Relaxed point defects in BaNb2O6 (C2221)

Each is one defect in a periodic cell, named by the atoms that it adds and removes. Nearby atoms may have rearranged, and its site needn't be the most stable one. Unless it was free, the lattice is the bulk crystal's, which may come from another functional.

K in place of one Ba atom (Ba11KNb24O72, charge +2, atomic moments summing to 0.8 μB), loosely relaxed in r2SCAN:
108
Lattice="0 0 10.3388 0 12.2799 0 -11.7308 6.1399 0" pbc="T T T"
O -2.424 6.156 0.045
O -9.299 12.316 0.021
O -10.31 6.085 0.075
O -1.441 12.267 0.078
O -7.708 4.732 0.253
O -11.708 10.839 0.271
O -3.992 10.867 0.29
Nb -5.644 4.41 0.748
Nb -1.819 4.41 0.749
Nb -9.786 10.551 0.734
Nb -9.436 16.726 0.74
Nb -5.987 10.52 0.825
Nb -2.232 10.603 0.756
O -1.697 2.476 1.123
O -10.046 8.614 1.122
O -5.625 8.617 1.131
O -2.205 8.692 1.139
O -9.533 14.826 1.131
O -6.133 14.769 1.12
O -3.851 4.16 1.222
O -7.856 10.303 1.226
O -0.009 10.383 1.9
Ba -0.006 0.989 2.58
O -1.617 5.078 2.587
O -9.322 5.213 2.567
O -6.151 5.15 2.568
Ba -3.839 7.065 2.564
K -0.004 7.418 2.577
Ba -7.795 7.702 2.581
O -10.12 11.219 2.573
O -5.588 11.289 2.593
O -2.421 11.353 2.593
Ba -7.9 13.206 2.591
Ba -3.935 13.841 2.576
O -0.008 10.384 3.258
O -3.883 4.161 3.932
O -7.886 10.297 3.938
O -1.695 2.47 4.039
O -10.038 8.613 4.037
O -5.604 8.626 4.039
O -2.204 8.684 4.029
O -9.531 14.828 4.02
O -6.112 14.755 4.031
Nb -5.749 4.38 4.334
Nb -1.947 4.41 4.426
Nb -6.091 10.547 4.412
Nb -9.914 10.55 4.409
Nb -2.302 10.586 4.417
Nb -9.507 16.739 4.402
O -7.747 4.724 4.868
O -0.028 4.694 4.888
O -4.031 10.869 4.906
O -10.297 6.124 5.082
O -2.44 6.172 5.139
O -1.429 12.219 5.092
O -9.314 12.29 5.122
O -5.359 6.116 5.177
O -6.408 12.31 5.166
O -7.812 7.558 5.491
O -3.887 13.694 5.49
O -11.698 13.765 5.543
Nb -1.801 1.693 5.944
Nb -9.603 7.814 5.914
Nb -5.694 7.884 5.935
Nb -1.754 7.875 5.905
Nb -5.677 13.984 5.947
Nb -9.631 14.047 5.951
O -10.041 15.996 6.244
O -5.572 3.644 6.284
O -2.221 3.635 6.293
O -9.526 9.767 6.291
O -6.195 9.804 6.296
O -1.707 9.836 6.258
O -0.001 1.938 6.368
O -3.908 8.152 6.372
O -7.82 14.289 6.358
Ba -0.003 4.538 7.747
Ba -7.771 4.576 7.732
Ba -3.887 5.267 7.733
O -6.161 7.09 7.742
O -1.683 7.138 7.749
Ba -0.005 11.363 7.746
O -2.246 13.197 7.747
O -10.055 13.279 7.749
O -9.492 7.054 7.754
Ba -3.968 10.716 7.763
Ba -7.849 11.406 7.76
O -5.577 13.228 7.759
O -0.006 1.942 9.128
O -3.918 8.15 9.141
O -7.831 14.294 9.123
O -2.212 3.632 9.208
O -5.545 3.666 9.204
O -9.516 9.776 9.206
O -6.167 9.788 9.215
O -10.033 15.981 9.241
O -1.701 9.859 9.254
Nb -2.109 7.907 9.547
Nb -2.135 1.678 9.586
Nb -9.938 7.833 9.554
Nb -6.062 7.848 9.553
Nb -9.984 14.017 9.593
Nb -6.046 14.023 9.563
O -7.851 7.557 10.009
O -0.041 7.628 9.951
O -3.927 13.703 10.006
O -5.331 6.174 10.335
O -6.381 12.261 10.331

V in place of one Nb atom (Ba12Nb23O72V), loosely relaxed in r2SCAN:
108
Lattice="0 0 10.3388 0 12.2799 0 -11.7308 6.1399 0" pbc="T T T"
O -2.445 6.117 0.009
O -6.395 12.249 0.022
O -10.261 6.148 0.054
O -9.366 12.24 0.072
O -7.797 4.69 0.306
O -11.674 10.819 0.315
O -3.864 10.847 0.289
Nb -1.698 4.428 0.734
V -9.533 10.58 0.701
Nb -5.63 10.571 0.72
Nb -5.691 4.397 0.776
Nb -1.758 10.546 0.763
Nb -9.574 16.704 0.774
O -1.701 2.476 1.128
O -5.643 8.646 1.137
O -2.232 8.625 1.127
O -10.059 8.733 1.13
O -7.917 10.314 1.13
O -6.149 14.749 1.133
O -9.511 14.751 1.127
O -3.908 4.162 1.209
O -11.702 16.434 1.216
O -10.058 11.198 2.464
O -9.474 5.174 2.592
O -6.183 5.173 2.575
O -1.666 5.198 2.575
Ba -11.702 7.034 2.602
Ba -3.886 7.01 2.576
Ba -7.816 7.717 2.595
O -5.603 11.305 2.554
O -2.257 11.322 2.555
Ba -7.819 13.126 2.576
Ba -11.698 13.833 2.585
Ba -3.888 13.859 2.597
O -3.935 4.171 3.95
O -7.836 10.297 3.905
O -0.014 10.322 3.949
O -1.71 2.491 4.039
O -10.035 8.579 4.039
O -5.616 8.604 4.038
O -2.207 8.597 4.028
O -6.133 14.726 4.036
O -9.53 14.76 4.044
Nb -9.692 10.496 4.244
Nb -5.77 4.364 4.339
Nb -1.845 10.524 4.332
Nb -1.823 4.448 4.415
Nb -5.747 10.568 4.421
Nb -9.653 16.725 4.468
O -7.83 4.679 4.833
O 0 4.689 4.784
O -3.926 10.82 4.785
O -9.356 12.259 5.117
O -10.277 6.143 5.208
O -5.421 6.106 5.207
O -2.474 6.149 5.159
O -6.384 12.275 5.153
O -1.524 12.274 5.174
O -7.81 7.59 5.51
O -0.002 7.582 5.522
O -3.913 13.729 5.511
Nb -1.805 7.849 5.936
Nb -9.648 13.995 5.939
Nb -5.714 13.972 5.943
Nb -1.827 1.756 5.97
Nb -9.601 7.864 5.995
Nb -5.741 7.873 5.952
O -5.631 3.631 6.303
O -2.212 3.69 6.297
O -9.526 9.793 6.285
O -6.128 9.82 6.29
O -1.714 9.794 6.289
O -10.043 15.94 6.312
O -0.015 1.968 6.382
O -3.927 8.108 6.387
O -7.84 14.219 6.387
Ba -7.814 4.556 7.748
Ba -3.916 5.247 7.734
Ba -11.699 10.727 7.746
Ba -3.882 10.712 7.724
Ba -7.824 11.382 7.729
Ba -11.723 17.56 7.743
O -9.487 7.149 7.804
O -6.206 7.107 7.759
O -1.681 7.089 7.765
O -10.089 13.215 7.767
O -5.586 13.215 7.772
O -2.288 13.253 7.754
O -0.029 2.001 9.125
O -3.946 8.129 9.128
O -7.862 14.223 9.135
O -5.611 3.652 9.199
O -2.209 3.665 9.201
O -6.127 9.805 9.198
O -1.673 9.798 9.197
O -10.052 15.93 9.211
O -9.498 9.874 9.276
Nb -2.174 1.726 9.59
Nb -6.099 7.852 9.578
Nb -2.156 7.878 9.561
Nb -9.997 14.002 9.583
Nb -6.059 14.014 9.571
Nb -9.985 7.942 9.654
O -7.875 7.611 10.045
O -0.042 7.587 10.023
O -3.96 13.721 10.026
O -5.394 6.175 10.335
O -1.456 12.304 10.305

V in place of one Nb atom (Ba12Nb23O72V, charge +2), loosely relaxed in r2SCAN:
108
Lattice="0 0 10.3388 0 12.2799 0 -11.7308 6.1399 0" pbc="T T T"
O -5.383 6.172 0.034
O -9.352 12.228 0.095
O -6.448 12.193 0.068
O -10.214 6.263 0.157
O -3.782 10.883 0.228
O -7.783 4.716 0.298
O -11.721 10.811 0.355
Nb -1.711 10.537 0.748
Nb -5.507 10.58 0.672
Nb -5.797 4.39 0.775
Nb -1.975 4.381 0.796
V -10.023 10.817 0.778
Nb -9.608 16.809 0.765
O -1.72 2.465 1.148
O -2.204 8.63 1.12
O -9.492 14.788 1.102
O -3.911 4.158 1.21
O -9.871 8.744 1.178
O -5.681 8.687 1.153
O -6.139 14.744 1.152
O -11.651 16.454 1.215
O -8.687 9.621 1.315
O -5.647 11.265 2.511
O -2.234 11.312 2.533
O -10.17 11.368 2.485
O -6.184 5.128 2.575
O -9.436 5.172 2.599
O -1.671 5.192 2.56
Ba -11.702 7.028 2.603
Ba -3.884 7.05 2.606
Ba -7.81 13.189 2.63
Ba -3.884 13.815 2.638
Ba -11.706 13.864 2.612
Ba -7.747 7.532 2.708
O -3.917 4.173 3.941
O -7.856 10.35 3.871
O -0.004 10.33 3.936
O -1.708 2.488 4.048
O -10.033 8.59 4.014
O -5.624 8.612 4.046
O -2.2 8.6 4.029
O -6.117 14.726 4.057
O -9.521 14.765 4.054
Nb -9.659 10.527 4.329
Nb -1.834 10.524 4.318
Nb -5.732 4.361 4.384
Nb -1.821 4.456 4.432
Nb -5.744 10.563 4.398
Nb -9.63 16.684 4.451
O -3.929 10.838 4.733
O -7.819 4.697 4.825
O 0 4.7 4.769
O -9.348 12.295 5.108
O -6.368 12.283 5.141
O -10.294 6.143 5.164
O -5.435 6.143 5.164
O -2.471 6.158 5.157
O -1.52 12.275 5.17
O -7.831 7.604 5.529
O -11.72 13.737 5.537
O -3.91 13.723 5.552
Nb -9.649 7.848 5.878
Nb -1.796 7.855 5.933
Nb -1.827 1.761 5.956
Nb -5.729 7.895 5.985
Nb -9.65 14.008 6.009
Nb -5.721 13.956 5.955
O -9.539 9.825 6.24
O -5.612 3.64 6.307
O -2.208 3.696 6.297
O -6.139 9.831 6.279
O -1.714 9.801 6.275
O -10.024 15.953 6.315
O -0.01 1.971 6.398
O -3.921 8.124 6.392
O -7.83 14.231 6.403
Ba -7.782 4.596 7.719
Ba -0.008 4.622 7.743
Ba -3.908 5.244 7.748
Ba -3.869 10.734 7.661
Ba -0.015 11.425 7.683
O -9.491 7.108 7.753
O -6.171 7.098 7.768
O -1.671 7.093 7.762
Ba -7.844 11.354 7.791
O -10.069 13.231 7.791
O -5.599 13.192 7.795
O -2.276 13.243 7.759
O -0.015 1.981 9.176
O -5.62 3.621 9.22
O -2.216 3.639 9.218
O -3.928 8.136 9.151
O -6.105 9.816 9.213
O -1.638 9.798 9.188
O -7.859 14.202 9.172
O -10.054 15.996 9.194
O -9.611 9.871 9.257
Nb -9.911 7.979 9.448
Nb -2.131 7.888 9.547
Nb -2.167 1.687 9.58
Nb -6.076 7.846 9.6
Nb -6.049 13.978 9.582
Nb -9.977 14.109 9.606
O -7.863 7.594 9.966
O -0.01 7.591 10.026
O -3.959 13.694 10.045
O -2.429 6.103 10.313
O -1.415 12.302 10.315

V in place of one Nb atom (Ba12Nb23O72V, charge +4), loosely relaxed in r2SCAN:
108
Lattice="0 0 10.3388 0 12.2799 0 -11.7308 6.1399 0" pbc="T T T"
O -5.38 6.177 0.025
O -6.433 12.206 0.083
O -9.364 12.307 0.114
O -3.777 10.908 0.207
O -7.806 4.78 0.265
O -10.121 6.48 0.396
O -11.709 10.867 0.39
Nb -5.903 4.4 0.723
Nb -1.729 10.548 0.697
Nb -5.495 10.583 0.69
V -10.058 10.881 0.712
Nb -2.083 4.362 0.833
Nb -9.634 16.742 0.823
O -1.703 2.474 1.144
O -5.604 8.678 1.119
O -2.199 8.651 1.104
O -9.477 14.838 1.102
O -6.154 14.759 1.125
O -3.935 4.164 1.196
O -11.637 16.535 1.184
O -8.968 9.475 1.554
O -7.828 10.177 2.071
Ba -0.01 7.683 2.55
O -5.514 11.293 2.533
O -2.247 11.268 2.537
O -10.213 11.399 2.514
Ba -0.054 0.839 2.626
O -9.4 5.086 2.63
O -6.196 5.077 2.565
O -1.685 5.153 2.593
Ba -3.932 7.044 2.572
Ba -7.822 13.152 2.585
Ba -3.931 13.807 2.583
Ba -7.743 7.384 2.656
O -7.901 10.403 3.551
O -3.978 4.126 3.928
O -11.728 16.423 3.908
O -1.729 2.456 4.04
O -10.051 8.611 3.99
O -5.671 8.614 4.001
O -2.186 8.574 4.01
O -9.529 14.699 4.047
O -6.133 14.699 4.044
Nb -1.931 10.496 4.313
Nb -10.079 10.576 4.33
Nb -6.026 4.35 4.416
Nb -2.185 4.39 4.393
Nb -5.716 10.549 4.381
Nb -9.851 16.632 4.462
O -7.867 4.656 4.836
O -0.092 4.677 4.811
O -3.904 10.789 4.783
O -10.296 6.132 5.142
O -5.44 6.107 5.12
O -6.391 12.227 5.129
O -2.502 6.137 5.181
O -9.296 12.162 5.155
O -1.493 12.222 5.157
O -7.837 7.567 5.5
O -11.708 13.661 5.497
O -3.907 13.658 5.522
Nb -9.629 7.87 5.843
Nb -1.811 1.728 5.93
Nb -1.763 7.815 5.93
Nb -9.617 13.935 5.928
Nb -5.702 13.915 5.925
Nb -5.723 7.856 5.951
O -6.179 9.801 6.223
O -5.626 3.598 6.286
O -2.253 3.649 6.295
O -3.927 8.118 6.346
O -9.568 9.788 6.254
O -1.7 9.759 6.256
O -10.052 15.894 6.304
O -0.006 1.945 6.376
O -7.832 14.182 6.377
Ba -0.047 11.412 7.631
Ba -7.81 4.568 7.703
Ba -0.049 4.578 7.745
O -9.493 7.05 7.745
O -6.169 7.106 7.747
Ba -3.886 10.717 7.662
O -2.261 13.232 7.748
Ba -3.929 5.227 7.754
O -1.654 7.078 7.756
Ba -7.846 11.324 7.763
O -10.083 13.23 7.776
O -5.615 13.169 7.777
O -3.909 8.142 9.112
O -5.642 3.622 9.201
O -2.185 3.657 9.225
O -11.701 8.112 9.156
O -6.089 9.838 9.212
O -1.634 9.818 9.176
O -7.866 14.209 9.159
O -10.059 16.056 9.207
Nb -9.87 7.85 9.429
Nb -2.12 7.873 9.539
Nb -9.976 14.136 9.511
Nb -2.15 1.7 9.551
Nb -6.03 7.868 9.573
O -9.627 9.819 9.553
Nb -6.043 13.958 9.562
O -7.834 7.676 9.964
O -3.95 13.731 10.006
O -11.723 13.789 10.01
O -2.395 6.129 10.335
O -1.41 12.335 10.333

V in place of one Nb atom (Ba12Nb23O72V, charge -2, atomic moments summing to 1.9 μB), loosely relaxed in r2SCAN:
108
Lattice="0 0 10.3388 0 12.2799 0 -11.7308 6.1399 0" pbc="T T T"
O -10.276 6.138 0.02
O -2.424 6.11 0.018
O -9.317 12.322 0.033
O -7.793 4.698 0.333
O -11.649 10.809 0.356
O -3.92 10.803 0.363
V -9.597 10.551 0.742
Nb -9.603 16.739 0.713
Nb -5.686 4.403 0.764
Nb -1.682 4.432 0.765
Nb -5.79 10.53 0.807
Nb -1.859 10.559 0.774
O -1.698 2.49 1.132
O -10.033 8.628 1.131
O -5.63 8.59 1.136
O -2.244 8.604 1.135
O -7.774 10.331 1.137
O -6.142 14.749 1.122
O -3.907 4.163 1.214
O -0.043 10.326 1.203
O -9.557 14.777 1.151
Ba -7.877 13.104 2.526
O -9.493 5.171 2.601
O -6.17 5.177 2.577
O -1.653 5.198 2.6
Ba -11.712 7.01 2.553
Ba -3.915 6.995 2.572
Ba -0.002 7.737 2.581
Ba -7.853 7.761 2.556
O -10.034 11.305 2.595
O -5.567 11.338 2.624
O -2.282 11.334 2.603
Ba -3.914 13.858 2.559
O -1.686 2.463 4.037
O -3.92 4.154 3.953
O -10.032 8.604 4.046
O -5.578 8.61 4.041
O -2.217 8.614 4.046
O -7.822 10.282 3.967
O -0.034 10.29 3.96
O -9.514 14.746 4.042
O -6.114 14.744 4.032
Nb -9.989 10.564 4.325
Nb -6.069 4.414 4.389
Nb -2.113 4.409 4.396
Nb -6.032 10.551 4.406
Nb -2.157 10.56 4.409
Nb -9.959 16.685 4.385
O -7.851 4.663 4.842
O -0.056 4.674 4.838
O -3.943 10.813 4.872
O -10.257 6.149 5.197
O -5.37 6.094 5.165
O -2.456 6.158 5.192
O -9.301 12.236 5.177
O -1.465 12.234 5.192
O -6.36 12.291 5.207
O -7.764 7.569 5.486
O -11.701 13.718 5.487
O -3.875 13.715 5.474
Nb -1.769 1.735 5.938
Nb -5.688 7.871 5.933
Nb -1.745 7.856 5.947
Nb -5.655 13.998 5.932
Nb -9.546 7.863 5.973
Nb -9.589 14.001 5.96
O -5.607 3.652 6.303
O -2.237 3.654 6.305
O -9.504 9.773 6.315
O -6.136 9.786 6.318
O -1.701 9.788 6.321
O -10.049 15.931 6.306
O -11.716 8.114 6.383
O -3.894 8.105 6.395
O -7.791 14.255 6.388
Ba -3.903 5.27 7.747
O -6.164 7.066 7.74
Ba -11.694 10.716 7.734
O -10.081 13.246 7.746
O -2.273 13.247 7.743
Ba -7.836 4.567 7.752
O -9.474 7.101 7.77
O -1.643 7.091 7.766
Ba -3.911 10.705 7.798
Ba -7.825 11.391 7.781
O -5.54 13.248 7.758
Ba -11.696 17.564 7.795
O -0.036 1.991 9.115
O -3.919 8.09 9.114
O -9.484 9.813 9.145
O -7.837 14.26 9.117
O -5.597 3.683 9.195
O -2.184 3.685 9.203
O -6.093 9.769 9.18
O -1.701 9.81 9.209
O -10.017 15.954 9.214
Nb -2.144 1.743 9.556
Nb -6.07 7.847 9.551
Nb -2.122 7.876 9.575
Nb -9.946 8.007 9.612
Nb -9.959 13.945 9.632
Nb -6.037 14.021 9.555
O -7.854 7.583 9.993
O -0.049 7.589 10.015
O -3.941 13.767 10
O -5.367 6.167 10.337
O -6.327 12.266 10.315
O -1.507 12.317 10.335

V in place of one Nb atom (Ba12Nb23O72V, charge -4, atomic moments summing to 1.8 μB), loosely relaxed in r2SCAN:
108
Lattice="0 0 10.3388 0 12.2799 0 -11.7308 6.1399 0" pbc="T T T"
O -2.415 6.151 0.019
O -6.337 12.287 0.016
O -1.493 12.251 0.003
O -9.275 12.267 0.065
O -0.038 4.639 0.35
O -7.829 4.663 0.366
O -3.92 10.804 0.361
Nb -9.922 10.424 0.667
Nb -9.919 16.749 0.725
Nb -6.009 4.412 0.789
Nb -2.072 4.399 0.781
Nb -5.978 10.525 0.781
Nb -2.085 10.562 0.799
O -5.594 8.589 1.143
O -2.193 8.608 1.138
O -9.518 14.737 1.141
O -6.115 14.748 1.148
O -1.715 2.459 1.151
O -3.921 4.169 1.221
O -10.015 8.578 1.192
O -7.8 10.277 1.204
O -0.026 10.324 1.223
Ba -7.856 13.128 2.549
Ba -11.711 13.862 2.532
O -9.469 5.205 2.581
O -6.153 5.212 2.596
O -1.648 5.203 2.581
Ba -11.704 7.022 2.612
Ba -3.898 7.003 2.562
Ba -7.849 7.709 2.574
O -10.059 11.315 2.578
O -5.541 11.342 2.578
O -2.257 11.35 2.602
Ba -3.914 13.862 2.572
O -7.784 10.304 3.948
O -1.706 2.488 4.023
O -3.894 4.159 3.954
O -10.041 8.629 4.021
O -5.594 8.617 4.026
O -2.216 8.62 4.021
O -9.515 14.771 4.03
O -6.131 14.753 4.029
O -11.708 16.456 3.958
Nb -9.632 10.52 4.316
Nb -5.714 4.407 4.405
Nb -1.776 4.424 4.4
Nb -1.79 10.55 4.408
Nb -5.687 10.565 4.394
Nb -9.595 16.722 4.395
O -7.774 4.694 4.833
O -11.706 10.835 4.839
O -3.875 10.825 4.832
O -10.241 6.147 5.141
O -2.458 6.135 5.127
O -5.354 6.174 5.163
O -9.303 12.301 5.155
O -6.34 12.257 5.155
O -1.477 12.324 5.153
O -7.832 7.62 5.504
O -0.03 7.614 5.504
O -3.935 13.764 5.529
Nb -6.023 7.864 5.929
Nb -2.083 7.868 5.931
Nb -9.932 13.983 5.948
Nb -5.999 14.015 5.941
Nb -2.1 1.734 5.956
Nb -9.888 7.874 6.059
O -5.593 3.679 6.31
O -2.218 3.689 6.301
O -9.51 9.812 6.296
O -6.103 9.808 6.307
O -1.681 9.819 6.305
O -10.027 15.944 6.3
O -0.036 1.987 6.395
O -3.907 8.132 6.372
O -7.83 14.259 6.367
O -9.496 7.048 7.718
O -6.139 7.062 7.732
O -1.655 7.058 7.721
O -10.055 13.198 7.747
O -5.574 13.205 7.738
Ba -7.854 4.522 7.791
Ba -3.928 5.305 7.792
Ba -11.718 10.707 7.764
Ba -3.906 10.669 7.791
Ba -7.842 11.419 7.759
O -2.251 13.2 7.754
Ba -11.689 17.573 7.795
O -3.853 8.089 9.128
O -7.818 14.228 9.141
O -0.002 1.963 9.198
O -5.624 3.669 9.206
O -2.234 3.678 9.205
O -6.096 9.814 9.205
O -1.693 9.825 9.206
O -9.518 9.884 9.181
O -10.035 15.935 9.195
Nb -1.954 7.887 9.519
Nb -1.83 1.736 9.552
Nb -5.978 7.83 9.592
V -9.778 7.889 9.573
Nb -9.73 13.966 9.637
Nb -5.762 13.995 9.552
O -7.799 7.643 9.935
O -11.715 13.744 9.942
O -3.922 13.751 9.973
O -10.193 6.131 10.283
O -5.381 6.111 10.326

V in place of one Nb atom (Ba12Nb23O72V, charge -3, atomic moments summing to 2.8 μB), loosely relaxed in r2SCAN:
108
Lattice="0 0 10.3388 0 12.2799 0 -11.7308 6.1399 0" pbc="T T T"
O -2.42 6.104 0.006
O -9.336 12.325 0.032
O -7.809 4.681 0.356
O -11.666 10.784 0.377
O -3.887 10.786 0.403
Nb -9.648 16.733 0.713
Nb -5.713 4.397 0.763
Nb -1.708 4.427 0.772
V -9.656 10.545 0.75
Nb -5.854 10.517 0.835
Nb -1.91 10.562 0.768
O -1.707 2.472 1.133
O -5.61 8.56 1.122
O -2.226 8.588 1.131
O -7.755 10.333 1.149
O -6.143 14.73 1.116
O -9.561 14.769 1.149
O -3.922 4.156 1.218
O -10.031 8.574 1.157
O -0.043 10.328 1.21
Ba -11.714 6.995 2.549
Ba -7.896 13.097 2.52
Ba -3.919 13.861 2.549
O -9.496 5.184 2.608
O -6.174 5.186 2.578
O -1.664 5.205 2.608
Ba -3.912 6.991 2.575
Ba -7.859 7.758 2.556
Ba -0.001 7.76 2.561
O -10.052 11.302 2.601
O -5.573 11.364 2.632
O -2.267 11.353 2.618
O -1.684 2.469 4.034
O -3.923 4.158 3.96
O -10.037 8.61 4.049
O -5.578 8.624 4.034
O -2.218 8.625 4.039
O -7.825 10.29 3.969
O -0.03 10.294 3.971
O -9.508 14.756 4.036
O -6.122 14.751 4.023
Nb -9.991 10.564 4.329
Nb -6.064 4.42 4.39
Nb -2.107 4.413 4.4
Nb -6.03 10.555 4.404
Nb -2.155 10.568 4.413
Nb -9.954 16.695 4.386
O -7.847 4.673 4.848
O -0.061 4.678 4.851
O -3.943 10.822 4.876
O -5.368 6.111 5.143
O -10.257 6.159 5.195
O -2.46 6.166 5.184
O -9.296 12.245 5.165
O -1.458 12.241 5.195
O -6.364 12.296 5.213
O -7.764 7.579 5.481
O -11.7 13.729 5.476
O -3.875 13.724 5.458
Nb -1.771 1.739 5.942
Nb -5.695 7.874 5.941
Nb -1.746 7.859 5.942
Nb -5.656 14.001 5.921
Nb -9.548 7.866 5.985
Nb -9.589 14.004 5.954
O -5.605 3.66 6.301
O -2.241 3.656 6.311
O -9.503 9.779 6.32
O -6.138 9.79 6.321
O -1.701 9.791 6.325
O -10.046 15.935 6.307
O -11.716 8.125 6.382
O -3.893 8.113 6.387
O -7.79 14.266 6.383
O -6.152 7.057 7.726
O -1.643 7.081 7.748
O -10.075 13.23 7.726
O -2.269 13.241 7.733
O -5.532 13.254 7.741
Ba -7.845 4.567 7.773
Ba -3.896 5.272 7.763
O -9.476 7.097 7.764
Ba -11.692 10.704 7.764
Ba -3.916 10.699 7.821
Ba -7.824 11.393 7.789
Ba -11.686 17.574 7.814
O -0.03 1.994 9.124
O -3.909 8.08 9.11
O -9.484 9.826 9.144
O -7.831 14.242 9.112
O -5.603 3.683 9.194
O -2.187 3.686 9.201
O -6.092 9.769 9.187
O -1.702 9.812 9.205
O -10.018 15.96 9.21
Nb -2.114 1.742 9.554
Nb -6.037 7.85 9.556
Nb -2.088 7.871 9.575
Nb -9.92 8.019 9.647
Nb -9.923 13.933 9.618
Nb -6.014 14.009 9.552
O -7.846 7.587 9.972
O -0.046 7.59 9.982
O -3.929 13.77 9.985
O -10.275 6.129 10.336
O -5.371 6.141 10.318
O -6.286 12.251 10.279
O -1.498 12.309 10.322

V in place of one Nb atom (Ba12Nb23O72V, charge -1, atomic moments summing to 0.9 μB), loosely relaxed in r2SCAN:
108
Lattice="0 0 10.3388 0 12.2799 0 -11.7308 6.1399 0" pbc="T T T"
O -10.267 6.139 0.033
O -2.418 6.115 0.015
O -5.373 6.184 0.011
O -9.346 12.295 0.04
O -6.365 12.254 0.005
O -7.771 4.708 0.318
O -3.88 10.837 0.317
O -11.642 10.804 0.358
V -9.535 10.525 0.743
Nb -9.571 16.719 0.723
Nb -5.679 4.402 0.771
Nb -1.674 4.425 0.77
Nb -1.768 10.55 0.767
Nb -5.657 10.563 0.756
O -1.701 2.483 1.134
O -10.049 8.643 1.135
O -5.643 8.636 1.142
O -2.236 8.622 1.137
O -9.526 14.772 1.148
O -6.143 14.753 1.13
O -3.892 4.17 1.212
O -7.887 10.329 1.156
O -11.715 16.448 1.219
O -10.065 11.247 2.545
Ba -7.871 13.107 2.541
O -9.473 5.171 2.599
O -6.174 5.173 2.579
O -1.653 5.194 2.6
Ba -11.712 7.037 2.573
Ba -3.92 7.004 2.569
Ba -7.854 7.742 2.574
O -5.585 11.308 2.582
O -2.271 11.322 2.573
Ba -11.721 13.845 2.587
Ba -3.91 13.867 2.58
O -7.836 10.281 3.946
O -1.687 2.467 4.04
O -3.928 4.156 3.954
O -5.586 8.599 4.038
O -2.212 8.613 4.038
O -0.032 10.301 3.954
O -6.123 14.745 4.036
O -9.512 14.75 4.037
O -10.036 8.598 4.052
Nb -9.992 10.555 4.315
Nb -6.067 4.407 4.393
Nb -2.119 4.406 4.4
Nb -6.045 10.536 4.401
Nb -2.151 10.557 4.39
Nb -9.952 16.685 4.386
O -7.854 4.671 4.845
O -0.052 4.682 4.837
O -3.952 10.818 4.83
O -9.31 12.244 5.14
O -5.373 6.094 5.178
O -10.252 6.15 5.205
O -2.457 6.164 5.185
O -1.479 12.242 5.178
O -6.358 12.294 5.175
O -7.772 7.574 5.492
O -11.705 13.719 5.491
O -3.881 13.715 5.486
Nb -1.773 1.737 5.943
Nb -5.692 7.866 5.931
Nb -1.75 7.86 5.943
Nb -5.661 13.992 5.938
Nb -9.552 7.872 5.977
Nb -9.597 14.002 5.951
O -5.611 3.646 6.303
O -2.235 3.662 6.306
O -9.515 9.79 6.306
O -6.142 9.798 6.301
O -1.707 9.796 6.303
O -10.047 15.929 6.304
O -11.718 8.11 6.386
O -3.901 8.114 6.395
O -7.799 14.24 6.389
Ba -7.831 4.564 7.743
Ba -3.907 5.261 7.75
Ba -3.904 10.704 7.74
O -10.081 13.246 7.745
O -2.276 13.248 7.748
O -9.473 7.127 7.785
O -6.171 7.092 7.751
O -1.652 7.1 7.766
Ba -11.697 10.719 7.751
Ba -7.841 11.382 7.779
O -5.556 13.234 7.766
Ba -11.701 17.554 7.771
O -0.038 1.986 9.117
O -3.928 8.117 9.13
O -7.838 14.244 9.126
O -5.595 3.668 9.201
O -2.194 3.676 9.212
O -6.111 9.799 9.203
O -1.682 9.812 9.208
O -9.509 9.851 9.23
O -10.014 15.947 9.224
Nb -2.159 1.736 9.565
Nb -6.086 7.853 9.564
Nb -2.133 7.876 9.573
Nb -9.973 7.972 9.628
Nb -9.964 13.934 9.631
Nb -6.042 14.019 9.564
O -7.862 7.598 10.013
O -0.047 7.597 10.017
O -3.948 13.739 10.018
O -1.477 12.316 10.335
